Relaxed structures: Pnma Pd3B(001) on Cmcm TaB(111)

1 cell of Pd3B(001) on 2 of TaB(111), with [100] along [11-2]; the film is strained by +2.5% and −4.7% in the plane and +1.3% along its normal. The learned potential PET-MAD placed the film on the substrate, for up to three pairs of terminations. DFT then relaxed up to 6 Å on each side of the interface, with the rest of the substrate held and the rest of the film rigid, and the same atoms of each slab alone.

The interface (34 B, 30 Pd and 24 Ta atoms), relaxed in r2SCAN+rVV10:
88
Lattice="3.3637 4.4779 0 -5.7217 4.4779 0 0 0 38.4" pbc="T T F"
B -3.312 3.885 7.256
B 1.23 3.885 7.256
Ta -5.591 4.509 7.398
Ta -1.048 4.509 7.398
Ta -2.131 1.805 7.843
B 0.141 2.53 7.831
Ta -3.31 6.283 7.843
B -1.038 7.008 7.831
B -0.965 3.244 9.363
B -2.144 7.722 9.363
Ta -3.237 3.955 9.575
Ta 1.306 3.955 9.575
Ta 0.211 1.232 9.984
Ta -0.968 5.71 9.984
B -2.062 1.944 10.181
B -3.241 6.422 10.181
B -3.162 2.656 11.558
B 1.38 2.656 11.558
Ta -0.891 3.373 11.741
Ta -2.07 7.851 11.741
Ta -3.164 5.127 12.193
Ta 1.378 5.127 12.193
B 0.286 1.364 12.38
B -0.893 5.842 12.38
B -0.806 2.087 13.743
B -1.985 6.565 13.743
Ta -3.078 2.802 13.93
Ta 1.465 2.802 13.93
Ta -5.354 4.548 14.386
Ta -0.81 4.545 14.376
B -3.083 5.273 14.577
B 1.467 5.27 14.575
B -4.171 5.988 15.942
B 0.375 5.979 15.908
Ta -0.715 2.229 16.147
Ta -1.896 6.701 16.133
Ta -3.001 3.981 16.567
Ta 1.546 3.97 16.589
B -0.726 4.679 16.748
B -5.258 4.681 16.788
B -0.605 0.889 18.11
B -1.808 5.412 18.14
Ta 0.435 6.118 18.236
Ta -4.106 6.155 18.311
Ta -0.649 3.47 18.822
Ta -1.791 7.84 18.838
B -2.897 4.093 18.881
B 1.644 4.087 18.932
B 0.678 4.977 20.25
Pd -0.564 1.005 20.353
Pd -2.686 2.619 20.69
Pd -3.526 5.152 20.697
Pd 1.163 3.112 21.059
Pd -0.977 4.736 21.468
Pd -1.87 7.488 21.543
B -0.781 2.621 22.008
B -2.983 5.984 22.591
Pd 1.259 5.613 22.927
Pd 0.652 1.088 22.983
Pd -3.028 3.836 23.165
Pd 2.316 3.266 23.805
Pd -1.292 6.102 23.897
Pd -0.448 3.396 23.978
B -4.796 3.807 24.436
B 0.752 4.951 24.933
Pd -3.539 5.306 25.43
Pd -0.584 0.938 25.506
Pd -2.64 2.589 25.548
Pd 1.098 3.193 26.294
Pd -0.966 4.851 26.317
Pd -1.845 7.523 26.406
B -0.921 2.726 26.868
B -3.018 5.973 27.42
Pd 1.278 5.657 27.89
Pd 0.688 1.031 27.986
Pd -2.96 3.852 27.963
Pd 2.391 3.286 28.722
Pd -1.276 6.107 28.742
Pd -0.397 3.422 28.861
B -4.665 3.78 29.35
B 0.788 5.01 29.899
Pd -3.522 5.289 30.3
Pd -0.566 0.955 30.53
Pd -2.677 2.626 30.488
B -0.793 2.888 31.093
Pd 1.181 3.228 31.17
Pd -0.948 4.915 31.188
Pd -1.855 7.509 31.182

The strained slab of Pnma Pd3B(001) alone (10 B and 30 Pd atoms), relaxed in r2SCAN+rVV10:
40
Lattice="3.3637 4.4779 0 -5.7217 4.4779 0 0 0 24" pbc="T T F"
Pd -0.513 0.953 6.734
Pd -2.654 2.633 6.731
Pd -3.539 5.24 6.749
B 0.876 5.086 6.785
Pd 1.116 3.165 7.403
Pd -1.002 4.82 7.446
Pd -1.842 7.508 7.633
B -0.903 2.71 7.994
B -2.981 5.987 8.569
Pd 1.269 5.617 9.05
Pd 0.7 1.005 9.189
Pd -2.978 3.825 9.186
Pd 2.354 3.232 9.932
Pd -0.427 3.365 10.014
Pd -1.293 6.052 9.956
B -4.713 3.709 10.502
B 0.741 4.911 11.034
Pd -3.529 5.254 11.531
Pd -0.592 0.927 11.614
Pd -2.65 2.569 11.604
Pd 1.091 3.159 12.373
Pd -0.972 4.817 12.396
Pd -1.852 7.489 12.485
B -0.928 2.692 12.947
B -3.024 5.94 13.499
Pd -2.967 3.819 14.042
Pd 1.271 5.623 13.969
Pd 0.681 0.997 14.065
Pd 2.384 3.252 14.801
Pd -1.282 6.073 14.821
Pd -0.404 3.388 14.94
B -4.672 3.746 15.429
B 0.781 4.976 15.978
Pd -3.528 5.255 16.379
Pd -0.573 0.921 16.609
Pd -2.684 2.592 16.567
B -0.8 2.855 17.172
Pd 1.174 3.194 17.249
Pd -0.955 4.881 17.267
Pd -1.862 7.475 17.261
